Relaxed structures: Im-3m Na(100) on Fm-3m Ni(111)

3 cells of Na(100) on 10 of Ni(111), with [001] along [1-21]; the film is strained by +1.6% and −2.3% in the plane and +0.7% along its normal. The learned potential PET-MAD placed the film on the substrate, for up to three pairs of terminations. DFT then relaxed up to 6 Å on each side of the interface, with the rest of the substrate held and the rest of the film rigid, and the same atoms of each slab alone.

The interface (Na18Ni60), relaxed in r2SCAN+rVV10:
78
Lattice="0 4.2486 0 -12.2647 0 0 0 0 35.84" pbc="T T F"
Ni -11.038 0.708 6.72
Ni -8.585 0.708 6.72
Ni -6.132 0.708 6.72
Ni -3.679 0.708 6.72
Ni -1.226 0.708 6.72
Ni -9.812 2.832 6.72
Ni -7.359 2.832 6.72
Ni -4.906 2.832 6.72
Ni -2.453 2.832 6.72
Ni 0 2.832 6.72
Ni -9.812 1.416 8.723
Ni -7.359 1.416 8.723
Ni -4.906 1.416 8.723
Ni -2.453 1.416 8.723
Ni 0 1.416 8.723
Ni -11.038 3.541 8.723
Ni -8.585 3.541 8.723
Ni -6.132 3.541 8.723
Ni -3.679 3.541 8.723
Ni -1.226 3.541 8.723
Ni -9.812 0 10.725
Ni -7.359 0 10.725
Ni -4.906 0 10.725
Ni -2.453 0 10.725
Ni 0 0 10.725
Ni -11.038 2.124 10.725
Ni -8.585 2.124 10.725
Ni -6.132 2.124 10.725
Ni -3.679 2.124 10.725
Ni -1.226 2.124 10.725
Ni -11.039 0.71 12.724
Ni -8.585 0.709 12.725
Ni -6.133 0.709 12.726
Ni -3.678 0.708 12.727
Ni -1.229 0.708 12.727
Ni -9.813 2.832 12.723
Ni -7.358 2.832 12.724
Ni -4.905 2.833 12.724
Ni -2.453 2.831 12.729
Ni -0.002 2.833 12.724
Ni -9.814 1.413 14.731
Ni -7.36 1.412 14.737
Ni -4.904 1.417 14.726
Ni -2.455 1.411 14.741
Ni -0.006 1.417 14.726
Ni -11.044 3.544 14.719
Ni -8.585 3.535 14.714
Ni -6.127 3.538 14.724
Ni -3.681 3.54 14.73
Ni -1.226 3.535 14.733
Ni -12.26 0.016 16.719
Ni -4.906 0.017 16.718
Ni -11.055 2.139 16.694
Ni -8.595 2.117 16.717
Ni -6.125 2.126 16.71
Ni -3.691 2.13 16.72
Ni -1.226 2.115 16.732
Ni -9.807 4.228 16.693
Ni -7.359 4.218 16.696
Ni -2.451 4.219 16.716
Na -10.3 1.125 19.114
Na -7.28 1.203 19.11
Na -2.668 1.154 19.15
Na -0.351 3.229 19.314
Na -4.981 3.253 19.32
Na -8.775 3.281 21.465
Na -11.315 1.143 22.601
Na -6.229 1.146 22.592
Na -2.641 1.117 22.593
Na -8.774 3.258 24.946
Na -4.685 3.258 24.946
Na -0.597 3.258 24.946
Na -10.82 1.136 27.019
Na -6.732 1.136 27.019
Na -2.644 1.136 27.019
Na -8.774 3.263 29.19
Na -4.686 3.263 29.19
Na -0.597 3.263 29.19

The strained slab of Im-3m Na(100) alone (Na18), relaxed in r2SCAN+rVV10:
18
Lattice="0 4.2486 0 -12.2647 0 0 0 0 24" pbc="T T F"
Na -10.817 1.136 6.434
Na -6.725 1.136 6.434
Na -2.637 1.135 6.434
Na -8.772 3.26 8.708
Na -4.682 3.26 8.714
Na -0.596 3.259 8.715
Na -10.814 1.135 10.942
Na -6.729 1.137 10.941
Na -2.639 1.136 10.944
Na -8.77 3.261 13.04
Na -4.682 3.261 13.04
Na -0.594 3.261 13.04
Na -10.817 1.138 15.112
Na -6.728 1.138 15.112
Na -2.64 1.138 15.112
Na -8.77 3.265 17.283
Na -4.682 3.265 17.283
Na -0.594 3.265 17.283
